Relaxed structures: bilayer LuSBr

The layers stand free in vacuum.

One layer alone (2 Br, 2 Lu and 2 S atoms), relaxed in r2SCAN+rVV10:
6
Lattice="4.7533 0 0 0 4.1417 0 0 0 30.24" pbc="T T F"
S 0 2.071 15.648
Lu 2.377 2.071 16.49
Br 2.377 0 18.229
Br 0 2.071 20.527
Lu 0 0 22.263
S 2.377 0 23.104
